Relaxed structures from a DFT study of these cases:
- the reaction Hf(CH3COO)* + F* + CH3COOH(g) → Hf(CH3COO)2* + HF(g) at a top Hf atom (originally bonded to already come out onto the surface, 6.3 Å from its site, and has 6 F) on fluorinated monoclinic HfO2(-111), with 18.3 F per nm²
- the reaction Hf(CH3COO)2* + 2 F* → Hf vacancy + HfF2(CH3COO)2(g) at a top Hf atom (originally bonded to already come out onto the surface, 6.3 Å from its site, and has 6 F) on fluorinated monoclinic HfO2(-111), with 18.3 F per nm²
- the reaction Hf* + 4 F* → Hf vacancy + HfF4(g) at a top Hf atom (originally bonded to already come out onto the surface, 6.3 Å from its site, and has 6 F) on fluorinated monoclinic HfO2(-111), with 18.3 F per nm²
- the reaction Hf* + 4 F* + 2 CH3COOH(g) → Hf vacancy + HfF2(CH3COO)2(g) + 2 HF(g) at a top Hf atom (originally bonded to already come out onto the surface, 6.3 Å from its site, and has 6 F) on fluorinated monoclinic HfO2(-111), with 18.3 F per nm²
- a top Hf atom (originally bonded to already come out onto the surface, 6.3 Å from its site, and has 6 F) carrying 1 CH3COO (the surface has 1 F fewer) on fluorinated monoclinic HfO2(-111), with 18.3 F per nm²
- a top Hf atom (originally bonded to already come out onto the surface, 6.3 Å from its site, and has 6 F) carrying 2 CH3COO (the surface has 2 F fewer) on fluorinated monoclinic HfO2(-111), with 18.3 F per nm²

They can include metastable forms and reference structures, such as a clean host or a free molecule. Learned potentials proposed many of the starting structures, and made any amorphous part.

A slab (C4F46H6Hf36O52), relaxed in r2SCAN+rVV10 with the first 48 atoms held:
144
Lattice="11.8704 0 0 -4.9449 11.0328 0 0 0 30" pbc="T T F"
F 9.338 1.95 6.002
F 3.736 5.632 6
F -1.868 9.308 6
F 6.496 1.331 6.55
F 0.893 5.012 6.549
F 7.156 8.689 6.55
F 2.478 2.904 6.79
F 8.741 6.584 6.793
F 3.136 10.257 6.793
F -0.059 2.375 6.91
F 6.208 6.051 6.912
F 0.603 9.726 6.913
F 7.902 3.656 7.112
F 2.297 7.333 7.113
F -3.308 11.009 7.113
F 10.588 0.273 7.436
F 4.982 3.952 7.436
F -0.624 7.63 7.437
O 4.238 0.622 7.831
Hf 9.644 2.478 7.787
O -1.368 4.301 7.831
Hf 4.039 6.155 7.787
O 4.898 7.978 7.832
Hf -1.566 9.832 7.787
Hf 6.326 0.195 8.047
Hf 0.721 3.875 8.045
Hf 6.986 7.552 8.046
Hf 3.796 2.488 8.232
Hf -1.809 6.166 8.234
Hf 4.457 9.844 8.233
F 8.348 0.873 8.5
F 2.743 4.551 8.499
F -2.862 8.229 8.502
Hf 0.484 0.349 8.714
Hf 6.749 4.027 8.713
Hf 1.143 7.705 8.713
F 1.806 2.053 8.871
O 5.873 2.157 8.941
F 8.072 5.729 8.873
O 0.267 5.835 8.941
F 2.467 9.407 8.875
O 6.533 9.512 8.942
O -0.677 2.062 9.205
O 5.588 5.74 9.205
O -0.017 9.419 9.206
O 8.494 3.226 9.455
O 2.889 6.904 9.455
O -2.716 10.583 9.456
O 3.789 2.92 10.189
O -1.792 6.535 10.175
O 4.475 10.287 10.156
O 6.559 0.217 10.471
O 0.979 3.85 10.51
O 7.284 7.574 10.462
O 0.227 0.234 10.775
O 6.468 3.94 10.821
O 0.869 7.607 10.82
Hf 5.442 2.005 11.129
Hf -0.073 5.621 11.098
Hf 6.165 9.318 11.075
O 4.874 7.775 11.175
O 4.177 0.431 11.315
Hf -0.339 2.228 11.295
Hf 5.973 6.003 11.283
Hf 0.362 9.677 11.325
O 9.552 1.691 11.487
Hf 8.506 3.503 11.521
O -1.355 4.039 11.481
O 4.039 5.372 11.538
Hf 2.932 7.159 11.509
Hf -2.696 10.832 11.52
O -1.584 9.056 11.56
Hf 8.304 0.115 11.661
Hf -2.854 7.47 11.691
Hf 2.755 3.811 11.78
O 1.752 1.89 12.048
O 8.032 5.571 11.963
O 2.409 9.237 11.973
O 7.169 1.911 12.34
O 1.675 5.59 12.336
O -3.985 9.281 12.36
O -1.145 6.537 12.589
O 5.078 10.166 12.595
O 4.425 2.893 12.728
O -0.372 1.328 13.235
O 6.014 6.329 13.333
O 0.499 10.072 13.376
O 3.419 7.544 13.515
O 8.486 3.7 13.583
O -2.406 10.993 13.686
O 8.053 0.063 13.826
O -3.178 7.271 13.81
O 2.239 3.581 13.935
F 0.882 7.462 13.919
Hf 1.377 1.674 14.107
Hf 7.696 5.475 14.11
Hf 2.255 9.164 14.101
F -0.037 4.923 14.254
Hf 5.291 10.983 14.382
Hf 7.611 2.048 14.496
F 6.265 3.777 14.461
Hf -1.128 6.778 14.542
F 6.293 8.746 14.534
F 5.499 1.402 14.596
Hf -3.412 9.164 14.673
O 9.582 1.772 14.813
Hf 4.24 3.329 14.777
O 3.935 5.292 14.838
Hf 1.862 5.607 14.79
O -1.369 8.722 14.814
Hf 4.858 7.124 14.997
F -4.563 10.898 15.032
Hf -0.657 10.645 15.104
F 4.071 9.353 15.24
F 3.106 1.689 15.409
F -2.474 5.545 15.415
F 0.172 2.365 15.663
F 6.583 6.003 15.71
F 1.101 9.535 15.726
F 2.653 7.292 15.755
F 0.247 6.508 16.027
F 8.302 3.349 16.138
F -2.483 10.392 16.112
F 8.124 8.173 16.263
O 7.385 0.942 16.359
F 1.909 4.503 16.359
F 10.422 0.285 16.537
F 4.923 3.207 16.563
Hf 10.092 2.357 16.697
F 4.685 0.216 16.864
F 4.977 7.515 16.853
O -1.119 4.219 17.417
C 7.684 0.97 17.591
O 8.704 1.611 18.021
H 1.631 10.303 18.188
O -0.348 2.397 18.334
C -0.32 3.666 18.269
C 6.869 0.238 18.588
H 5.942 0.795 18.742
H 0.516 5.527 18.843
H 1.591 4.109 19.01
C 0.572 4.48 19.122
H 7.416 0.146 19.521
H 0.282 4.342 20.165

A slab (C4F46H6Hf36O52), relaxed in r2SCAN+rVV10 with the first 48 atoms held:
144
Lattice="11.8704 0 0 -4.9449 11.0328 0 0 0 30" pbc="T T F"
F 9.338 1.95 6.002
F 3.736 5.632 6
F -1.868 9.308 6
F 6.496 1.331 6.55
F 0.893 5.012 6.549
F 7.156 8.689 6.55
F 2.478 2.904 6.79
F 8.741 6.584 6.793
F 3.136 10.257 6.793
F -0.059 2.375 6.91
F 6.208 6.051 6.912
F 0.603 9.726 6.913
F 7.902 3.656 7.112
F 2.297 7.333 7.113
F -3.308 11.009 7.113
F 10.588 0.273 7.436
F 4.982 3.952 7.436
F -0.624 7.63 7.437
O 4.238 0.622 7.831
Hf 9.644 2.478 7.787
O -1.368 4.301 7.831
Hf 4.039 6.155 7.787
O 4.898 7.978 7.832
Hf -1.566 9.832 7.787
Hf 6.326 0.195 8.047
Hf 0.721 3.875 8.045
Hf 6.986 7.552 8.046
Hf 3.796 2.488 8.232
Hf -1.809 6.166 8.234
Hf 4.457 9.844 8.233
F 8.348 0.873 8.5
F 2.743 4.551 8.499
F -2.862 8.229 8.502
Hf 0.484 0.349 8.714
Hf 6.749 4.027 8.713
Hf 1.143 7.705 8.713
F 1.806 2.053 8.871
O 5.873 2.157 8.941
F 8.072 5.729 8.873
O 0.267 5.835 8.941
F 2.467 9.407 8.875
O 6.533 9.512 8.942
O -0.677 2.062 9.205
O 5.588 5.74 9.205
O -0.017 9.419 9.206
O 8.494 3.226 9.455
O 2.889 6.904 9.455
O -2.716 10.583 9.456
O 3.813 2.898 10.171
O -1.786 6.604 10.162
O 4.464 10.257 10.189
O 6.617 0.192 10.522
O 0.998 3.885 10.487
O 7.259 7.571 10.492
O 0.211 0.259 10.825
O 6.479 3.916 10.818
O 0.874 7.613 10.818
Hf 5.499 1.971 11.113
Hf -0.113 5.651 11.091
Hf 6.155 9.348 11.132
O -1.409 4.097 11.227
O 4.21 0.421 11.284
Hf -0.303 2.326 11.316
Hf 5.976 5.99 11.269
O 4.873 7.774 11.286
Hf 0.385 9.674 11.328
O 9.628 1.674 11.534
Hf 8.543 3.461 11.496
O 4.014 5.369 11.498
Hf 2.926 7.16 11.49
O -1.565 9.045 11.548
Hf -2.676 10.828 11.516
Hf 2.773 3.801 11.702
Hf -2.85 7.49 11.699
Hf 8.382 0.077 11.775
O 8.031 5.526 11.945
O 1.758 1.864 11.982
O 2.431 9.177 12.044
O 1.626 5.59 12.334
O -3.95 9.279 12.347
O 7.245 1.881 12.373
O 4.466 2.893 12.648
O -1.192 6.497 12.634
O 5.089 10.187 12.696
O 5.978 6.151 13.315
O -0.246 2.695 13.371
O 0.449 9.976 13.375
O 2.597 0.056 13.622
O 8.861 3.703 13.593
O 3.248 7.295 13.598
O 2.388 3.652 13.848
O -3.248 7.284 13.81
F 0.14 0.145 13.98
Hf 1.465 1.815 14.043
Hf 7.74 5.413 14.02
O 3.029 10.912 13.967
F 0.705 7.404 14.055
F 6.42 3.691 14.22
Hf 2.123 9.064 14.168
F 6.254 8.515 14.291
F 5.454 1.345 14.43
Hf 7.662 1.914 14.537
F -0.111 5.014 14.476
Hf 2.006 5.662 14.538
O 9.683 1.537 14.587
Hf -1.28 6.964 14.601
Hf 4.383 3.314 14.676
Hf -3.608 9.288 14.702
Hf 5.153 10.658 14.747
O -1.527 8.884 14.804
O 3.999 5.239 14.936
Hf 4.923 7.001 14.991
Hf -0.736 10.728 15.075
Hf -1.398 3.299 15.262
F 9.406 5.443 15.338
F 4.017 9.001 15.263
F 3.155 1.817 15.376
F 0.452 2.362 15.729
F 6.676 5.952 15.661
F 1.006 9.602 15.747
F 2.351 7.279 15.796
F 8.399 3.357 15.902
F 6.711 10.061 15.974
F -2.771 10.675 15.963
F 7.168 1.161 16.211
F 1.778 4.734 16.212
F -3.548 8.041 16.177
F 5.198 3.185 16.395
O -0.462 6.652 16.476
O 9.5 0.023 16.726
F 4.492 0.181 16.881
F 4.946 7.271 16.863
O -0.81 4.499 16.975
O 10.214 2.117 17.057
C -0.399 5.643 17.276
C 9.653 1.056 17.45
H 1.206 6.278 18.462
C 0.194 5.899 18.613
C 9.109 1.009 18.835
H 8.043 1.242 18.755
H -0.374 6.685 19.112
H 9.203 0.007 19.246
H 0.212 4.993 19.21
H 9.588 1.752 19.466

A slab (C4F46H6Hf36O52), relaxed in r2SCAN+rVV10 with the first 48 atoms held:
144
Lattice="11.8704 0 0 -4.9449 11.0328 0 0 0 30" pbc="T T F"
F 9.338 1.95 6.002
F 3.736 5.632 6
F -1.868 9.308 6
F 6.496 1.331 6.55
F 0.893 5.012 6.549
F 7.156 8.689 6.55
F 2.478 2.904 6.79
F 8.741 6.584 6.793
F 3.136 10.257 6.793
F -0.059 2.375 6.91
F 6.208 6.051 6.912
F 0.603 9.726 6.913
F 7.902 3.656 7.112
F 2.297 7.333 7.113
F -3.308 11.009 7.113
F 10.588 0.273 7.436
F 4.982 3.952 7.436
F -0.624 7.63 7.437
O 4.238 0.622 7.831
Hf 9.644 2.478 7.787
O -1.368 4.301 7.831
Hf 4.039 6.155 7.787
O 4.898 7.978 7.832
Hf -1.566 9.832 7.787
Hf 6.326 0.195 8.047
Hf 0.721 3.875 8.045
Hf 6.986 7.552 8.046
Hf 3.796 2.488 8.232
Hf -1.809 6.166 8.234
Hf 4.457 9.844 8.233
F 8.348 0.873 8.5
F 2.743 4.551 8.499
F -2.862 8.229 8.502
Hf 0.484 0.349 8.714
Hf 6.749 4.027 8.713
Hf 1.143 7.705 8.713
F 1.806 2.053 8.871
O 5.873 2.157 8.941
F 8.072 5.729 8.873
O 0.267 5.835 8.941
F 2.467 9.407 8.875
O 6.533 9.512 8.942
O -0.677 2.062 9.205
O 5.588 5.74 9.205
O -0.017 9.419 9.206
O 8.494 3.226 9.455
O 2.889 6.904 9.455
O -2.716 10.583 9.456
O 3.817 2.928 10.177
O -1.779 6.616 10.167
O 4.477 10.272 10.169
O 6.604 0.201 10.493
O 1.021 3.886 10.515
O 7.265 7.568 10.489
O 0.218 0.264 10.82
O 6.475 3.932 10.824
O 0.88 7.599 10.774
Hf 5.495 1.961 11.103
Hf -0.091 5.649 11.102
Hf 6.159 9.339 11.102
O 4.179 0.413 11.18
O -1.401 4.086 11.188
Hf -0.303 2.331 11.308
Hf 5.968 6.013 11.302
O 4.849 7.79 11.268
Hf 0.356 9.66 11.346
O 9.633 1.688 11.529
Hf 8.539 3.477 11.491
Hf 2.907 7.17 11.517
Hf -2.678 10.845 11.494
O 4.038 5.38 11.576
O -1.58 9.038 11.605
Hf 8.356 0.11 11.704
Hf 2.786 3.8 11.735
Hf -2.846 7.459 11.703
O 1.752 1.86 12.007
O 8.019 5.535 11.967
O 2.419 9.219 11.987
O 7.247 1.905 12.347
O 1.649 5.6 12.368
O -3.977 9.276 12.359
O -1.257 6.352 12.635
O 5.131 10.226 12.641
O 4.468 2.799 12.67
F 0.469 7.953 13.197
O 6.115 6.447 13.341
O 0.455 10.341 13.337
O -0.229 2.704 13.391
O 2.584 0.041 13.604
O 8.847 3.687 13.573
O 3.165 7.393 13.679
O 3.035 10.959 13.838
O 2.423 3.628 13.879
O -3.127 7.344 13.871
Hf 7.798 5.48 14.039
Hf 1.466 1.805 14.074
F 6.447 3.771 14.148
Hf 2.002 9.143 14.075
F 0.133 0.084 14.271
Hf 7.708 1.984 14.522
F 0.077 5.096 14.543
Hf -1.012 7.03 14.544
O 9.7 1.571 14.571
O 4.214 5.235 14.648
Hf 2.198 5.641 14.641
F 6.184 8.82 14.561
Hf -3.493 9.319 14.569
Hf 4.981 10.659 14.618
F 5.61 1.451 14.679
Hf 4.441 3.312 14.675
O -1.451 8.937 14.878
F -2.277 5.406 15.117
Hf 4.984 7.078 15.13
Hf -0.733 10.812 15.093
Hf -1.354 3.33 15.229
F 1.038 7.309 15.264
F 3.212 1.788 15.364
F 3.791 9.127 15.359
F 0.505 2.449 15.746
F 6.706 5.907 15.695
F 1.048 9.792 15.718
F 8.426 3.415 15.903
F -2.887 10.762 15.915
F 3.21 6.806 16.134
F 7.672 0.952 16.169
F 8.044 8.381 16.193
F 2.01 4.616 16.262
F 5.241 3.315 16.418
O 5.614 10.979 16.543
O -0.917 6.717 16.635
F 4.421 0.168 16.936
F 5.447 7.72 16.853
O 10.281 2.11 17.047
O -0.846 4.502 16.952
C 10.311 0.906 17.371
C -0.758 5.689 17.369
H 9.017 0.088 18.792
C 10.025 0.511 18.776
C -0.403 5.908 18.798
H 0.686 5.824 18.87
H -0.701 6.901 19.124
H 5.769 10.758 19.084
H 10.067 1.369 19.439
H -0.837 5.129 19.421

A slab (C4F46H6Hf36O52), relaxed in r2SCAN+rVV10 with the first 48 atoms held:
144
Lattice="11.8704 0 0 -4.9449 11.0328 0 0 0 30" pbc="T T F"
F 9.338 1.95 6.002
F 3.736 5.632 6
F -1.868 9.308 6
F 6.496 1.331 6.55
F 0.893 5.012 6.549
F 7.156 8.689 6.55
F 2.478 2.904 6.79
F 8.741 6.584 6.793
F 3.136 10.257 6.793
F -0.059 2.375 6.91
F 6.208 6.051 6.912
F 0.603 9.726 6.913
F 7.902 3.656 7.112
F 2.297 7.333 7.113
F -3.308 11.009 7.113
F 10.588 0.273 7.436
F 4.982 3.952 7.436
F -0.624 7.63 7.437
O 4.238 0.622 7.831
Hf 9.644 2.478 7.787
O -1.368 4.301 7.831
Hf 4.039 6.155 7.787
O 4.898 7.978 7.832
Hf -1.566 9.832 7.787
Hf 6.326 0.195 8.047
Hf 0.721 3.875 8.045
Hf 6.986 7.552 8.046
Hf 3.796 2.488 8.232
Hf -1.809 6.166 8.234
Hf 4.457 9.844 8.233
F 8.348 0.873 8.5
F 2.743 4.551 8.499
F -2.862 8.229 8.502
Hf 0.484 0.349 8.714
Hf 6.749 4.027 8.713
Hf 1.143 7.705 8.713
F 1.806 2.053 8.871
O 5.873 2.157 8.941
F 8.072 5.729 8.873
O 0.267 5.835 8.941
F 2.467 9.407 8.875
O 6.533 9.512 8.942
O -0.677 2.062 9.205
O 5.588 5.74 9.205
O -0.017 9.419 9.206
O 8.494 3.226 9.455
O 2.889 6.904 9.455
O -2.716 10.583 9.456
O 3.822 2.918 10.178
O -1.776 6.613 10.172
O 4.473 10.269 10.171
O 6.599 0.205 10.502
O 1.022 3.893 10.521
O 7.271 7.568 10.49
O 0.208 0.254 10.817
O 6.474 3.933 10.828
O 0.879 7.602 10.777
Hf 5.478 1.971 11.137
Hf -0.088 5.647 11.102
Hf 6.16 9.34 11.105
O 4.172 0.411 11.186
O -1.402 4.085 11.187
Hf -0.308 2.331 11.301
Hf 5.975 6.016 11.298
O 4.851 7.795 11.266
Hf 0.355 9.667 11.342
O 9.629 1.684 11.523
Hf 8.535 3.472 11.49
O 4.04 5.392 11.544
Hf 2.911 7.18 11.503
Hf -2.683 10.836 11.493
O -1.577 9.03 11.609
Hf 8.352 0.113 11.706
Hf 2.804 3.803 11.725
Hf -2.842 7.451 11.713
O 1.738 1.845 11.981
O 8.035 5.525 11.964
O 2.417 9.223 11.991
O 7.242 1.903 12.356
O 1.663 5.623 12.377
O -3.978 9.267 12.367
O -1.23 6.339 12.65
O 5.129 10.227 12.65
O 4.453 2.805 12.706
F 0.479 7.956 13.226
O 6.175 6.507 13.317
O 0.457 10.356 13.339
O -0.256 2.695 13.386
O 2.567 0.032 13.603
O 8.83 3.671 13.572
O 3.154 7.401 13.68
O 2.375 3.627 13.79
O 3.029 10.964 13.847
O -3.102 7.331 13.88
Hf 1.459 1.813 14.04
Hf 7.807 5.469 14.036
Hf 2.002 9.158 14.079
F 6.431 3.78 14.167
F 0.132 0.09 14.307
O 4.268 5.277 14.421
Hf 7.679 1.998 14.531
O 9.684 1.57 14.589
F 0.16 5.07 14.633
Hf 2.247 5.628 14.574
Hf -0.984 7.03 14.553
F 6.182 8.832 14.57
Hf -3.485 9.307 14.572
Hf 4.973 10.663 14.625
F 5.578 1.489 14.711
Hf 4.379 3.369 14.778
O -1.44 8.932 14.866
F -2.231 5.373 15.076
Hf 5.002 7.08 15.085
Hf -0.739 10.821 15.085
Hf -1.353 3.315 15.23
F 3.177 1.766 15.341
F 1.068 7.256 15.291
F 3.786 9.113 15.362
F 0.533 2.504 15.733
F 6.697 5.901 15.679
F 1.028 9.767 15.723
F 8.436 3.423 15.913
F -2.86 10.717 15.934
F 2.661 4.263 16.052
F 3.24 6.687 16.114
F 7.652 0.962 16.176
F 8.04 8.356 16.19
F 5.314 3.403 16.445
O -0.976 6.731 16.642
O 5.598 10.963 16.562
F 5.426 7.692 16.831
F 4.437 0.209 16.921
O 10.325 2.104 17.048
O -0.86 4.521 16.981
C 10.356 0.903 17.385
C -0.899 5.709 17.4
C 10.142 0.541 18.813
H 9.084 0.287 18.923
C -0.844 5.964 18.868
H -0.025 6.651 19.083
H 5.782 10.693 19.068
H -1.766 6.468 19.164
H -0.725 5.037 19.419
H 10.368 1.382 19.462

A slab (C4F46H6Hf36O52), relaxed in r2SCAN+rVV10 with the first 48 atoms held:
144
Lattice="11.8704 0 0 -4.9449 11.0328 0 0 0 30" pbc="T T F"
F 9.338 1.95 6.002
F 3.736 5.632 6
F -1.868 9.308 6
F 6.496 1.331 6.55
F 0.893 5.012 6.549
F 7.156 8.689 6.55
F 2.478 2.904 6.79
F 8.741 6.584 6.793
F 3.136 10.257 6.793
F -0.059 2.375 6.91
F 6.208 6.051 6.912
F 0.603 9.726 6.913
F 7.902 3.656 7.112
F 2.297 7.333 7.113
F -3.308 11.009 7.113
F 10.588 0.273 7.436
F 4.982 3.952 7.436
F -0.624 7.63 7.437
O 4.238 0.622 7.831
Hf 9.644 2.478 7.787
O -1.368 4.301 7.831
Hf 4.039 6.155 7.787
O 4.898 7.978 7.832
Hf -1.566 9.832 7.787
Hf 6.326 0.195 8.047
Hf 0.721 3.875 8.045
Hf 6.986 7.552 8.046
Hf 3.796 2.488 8.232
Hf -1.809 6.166 8.234
Hf 4.457 9.844 8.233
F 8.348 0.873 8.5
F 2.743 4.551 8.499
F -2.862 8.229 8.502
Hf 0.484 0.349 8.714
Hf 6.749 4.027 8.713
Hf 1.143 7.705 8.713
F 1.806 2.053 8.871
O 5.873 2.157 8.941
F 8.072 5.729 8.873
O 0.267 5.835 8.941
F 2.467 9.407 8.875
O 6.533 9.512 8.942
O -0.677 2.062 9.205
O 5.588 5.74 9.205
O -0.017 9.419 9.206
O 8.494 3.226 9.455
O 2.889 6.904 9.455
O -2.716 10.583 9.456
O 3.793 2.91 10.185
O -1.78 6.595 10.17
O 4.489 10.304 10.172
O 6.601 0.188 10.487
O 1.011 3.873 10.524
O 7.276 7.575 10.491
O 0.218 0.264 10.8
O 6.471 3.94 10.813
O 0.882 7.625 10.824
Hf 5.472 1.996 11.118
Hf -0.113 5.665 11.143
Hf 6.162 9.322 11.087
Hf -0.275 2.313 11.242
O -1.391 4.081 11.25
O 4.859 7.78 11.18
O 4.199 0.419 11.272
Hf 5.977 6.005 11.286
Hf 0.391 9.675 11.305
Hf 8.539 3.494 11.505
Hf 2.932 7.155 11.496
Hf -2.672 10.857 11.493
O 9.674 1.675 11.639
O 4.037 5.363 11.562
O -1.563 9.07 11.577
Hf 8.357 0.103 11.725
Hf -2.821 7.47 11.726
Hf 2.783 3.789 11.797
O 8.02 5.533 11.965
O 2.465 9.211 12.023
O 1.741 1.841 12.056
O 7.233 1.896 12.272
O 1.642 5.604 12.345
O -3.953 9.306 12.328
O 4.451 2.813 12.703
O -1.193 6.511 12.664
O 5.097 10.104 12.663
F -0.19 2.733 13.304
O 6.01 6.415 13.315
O 0.556 10.089 13.333
O 8.722 3.661 13.578
O 3.295 7.371 13.573
O 2.617 0.005 13.709
O -3.265 7.352 13.803
O 8.09 0.06 13.926
O 2.387 3.682 13.928
F 0.734 7.546 14.036
O 0.177 0.165 14.119
Hf 7.67 5.398 14.055
Hf 2.198 9.106 14.143
Hf 1.443 1.762 14.178
Hf 7.702 2.147 14.43
O 6.414 3.809 14.423
Hf -3.484 9.369 14.462
F -0.027 5.224 14.553
Hf 1.972 5.714 14.613
Hf 5.226 10.775 14.559
F 5.676 1.382 14.689
Hf -1.314 6.929 14.739
O -1.468 8.961 14.706
Hf 4.475 3.409 14.779
F 6.365 8.791 14.77
F 9.786 1.678 14.853
O 4.024 5.332 14.979
Hf 4.901 7.099 15.016
Hf -0.595 10.755 14.958
F 4.042 9.175 15.237
F 3.268 1.678 15.286
F 9.293 5.42 15.377
F 6.691 6.173 15.7
F 1.217 9.89 15.73
F 2.421 7.437 15.751
O 0.614 2.375 15.92
O -3.105 7.897 16.187
F -3.521 10.492 16.22
F 7.743 2.171 16.333
F 1.821 4.891 16.33
F -0.372 6.965 16.419
F 5.732 10.676 16.548
F 4.819 3.152 16.629
H -1.547 3.73 16.66
F -0.913 10.727 16.823
F 4.91 7.425 16.888
C 0.076 2.479 17.069
H -0.127 4.564 17.266
C -0.739 3.669 17.391
C 8.325 7.739 17.363
O 7.444 8.518 17.835
O 0.217 1.565 17.92
H 8.205 5.734 17.946
H -2.019 6.396 17.981
Hf -4.645 10.536 18.135
C 8.808 6.611 18.2
H -1.141 3.596 18.397
F -3.099 10.653 19.199
H 8.659 6.837 19.252
F 5.839 10.394 19.396

A slab (C4F46H6Hf36O52), relaxed in r2SCAN+rVV10 with the first 48 atoms held:
144
Lattice="11.8704 0 0 -4.9449 11.0328 0 0 0 30" pbc="T T F"
F 9.338 1.95 6.002
F 3.736 5.632 6
F -1.868 9.308 6
F 6.496 1.331 6.55
F 0.893 5.012 6.549
F 7.156 8.689 6.55
F 2.478 2.904 6.79
F 8.741 6.584 6.793
F 3.136 10.257 6.793
F -0.059 2.375 6.91
F 6.208 6.051 6.912
F 0.603 9.726 6.913
F 7.902 3.656 7.112
F 2.297 7.333 7.113
F -3.308 11.009 7.113
F 10.588 0.273 7.436
F 4.982 3.952 7.436
F -0.624 7.63 7.437
O 4.238 0.622 7.831
Hf 9.644 2.478 7.787
O -1.368 4.301 7.831
Hf 4.039 6.155 7.787
O 4.898 7.978 7.832
Hf -1.566 9.832 7.787
Hf 6.326 0.195 8.047
Hf 0.721 3.875 8.045
Hf 6.986 7.552 8.046
Hf 3.796 2.488 8.232
Hf -1.809 6.166 8.234
Hf 4.457 9.844 8.233
F 8.348 0.873 8.5
F 2.743 4.551 8.499
F -2.862 8.229 8.502
Hf 0.484 0.349 8.714
Hf 6.749 4.027 8.713
Hf 1.143 7.705 8.713
F 1.806 2.053 8.871
O 5.873 2.157 8.941
F 8.072 5.729 8.873
O 0.267 5.835 8.941
F 2.467 9.407 8.875
O 6.533 9.512 8.942
O -0.677 2.062 9.205
O 5.588 5.74 9.205
O -0.017 9.419 9.206
O 8.494 3.226 9.455
O 2.889 6.904 9.455
O -2.716 10.583 9.456
O 3.793 2.906 10.184
O -1.787 6.584 10.18
O 4.487 10.308 10.157
O 6.596 0.194 10.476
O 1.017 3.879 10.539
O 7.263 7.559 10.481
O 0.212 0.259 10.799
O 6.479 3.95 10.816
O 0.883 7.612 10.826
Hf 5.474 1.994 11.108
Hf -0.107 5.666 11.143
Hf 6.157 9.321 11.083
Hf -0.274 2.31 11.248
O 4.85 7.78 11.206
O 4.204 0.413 11.27
O -1.384 4.089 11.27
Hf 5.972 6.004 11.299
Hf 0.379 9.674 11.294
Hf 8.54 3.516 11.516
Hf 2.93 7.15 11.504
Hf -2.674 10.829 11.489
O 9.67 1.696 11.623
O 4.019 5.364 11.553
O -1.564 9.044 11.556
Hf 8.362 0.122 11.695
Hf -2.838 7.462 11.741
Hf 2.785 3.776 11.804
O 1.759 1.815 12.04
O 8.015 5.559 11.997
O 2.441 9.225 11.997
O 7.238 1.91 12.268
O -3.962 9.261 12.299
O 1.639 5.604 12.396
O 5.056 10.132 12.619
O 4.478 2.831 12.69
O -1.167 6.533 12.676
F -0.149 2.704 13.305
O 5.971 6.364 13.34
O 0.481 9.996 13.353
O 8.703 3.702 13.591
O 3.264 7.401 13.604
O -2.29 10.962 13.631
O 8.055 0.041 13.893
O 2.382 3.625 13.911
O -3.251 7.371 13.879
O 0.158 0.103 13.991
Hf 1.474 1.653 14.144
Hf 7.645 5.414 14.103
Hf 2.2 9.148 14.091
F 0.778 7.498 14.209
Hf 7.7 2.137 14.423
O 6.437 3.785 14.519
Hf -3.558 9.393 14.493
Hf 5.201 10.769 14.54
F 5.673 1.332 14.647
F -0.036 5.177 14.585
Hf 1.972 5.612 14.637
F 6.208 8.77 14.557
F 9.775 1.689 14.689
Hf -1.285 6.905 14.722
Hf 4.498 3.369 14.773
O 4.016 5.281 14.957
O -1.568 8.92 14.953
Hf -0.623 10.699 15.017
Hf 4.844 7.093 15.075
F 3.313 1.665 15.212
F 3.974 9.217 15.321
F 9.251 5.53 15.462
F 6.639 6.175 15.727
F 1.202 9.788 15.723
F 0.44 2.111 15.826
F 1.745 0.02 15.927
F 2.594 7.149 15.89
F 7.755 1.916 16.308
O 1.759 4.503 16.353
O 7.96 8.626 16.37
F 5.949 10.975 16.41
F -0.478 6.893 16.48
F 4.732 3.15 16.651
F 4.99 7.519 16.932
F -0.704 10.881 16.891
C 1.484 4.263 17.593
C 7.811 8.818 17.635
Hf 0.668 1.001 17.651
O 1.159 3.129 17.993
O -4.28 9.939 18.135
H 0.86 6.167 18.249
H 7.042 6.971 18.264
H -3.071 7.054 18.26
C 1.582 5.403 18.546
H 2.571 5.857 18.457
C 7.894 7.612 18.501
F 2.264 0.889 18.635
F 11.107 1.286 18.831
H 1.397 5.073 19.563
H 7.876 7.889 19.55
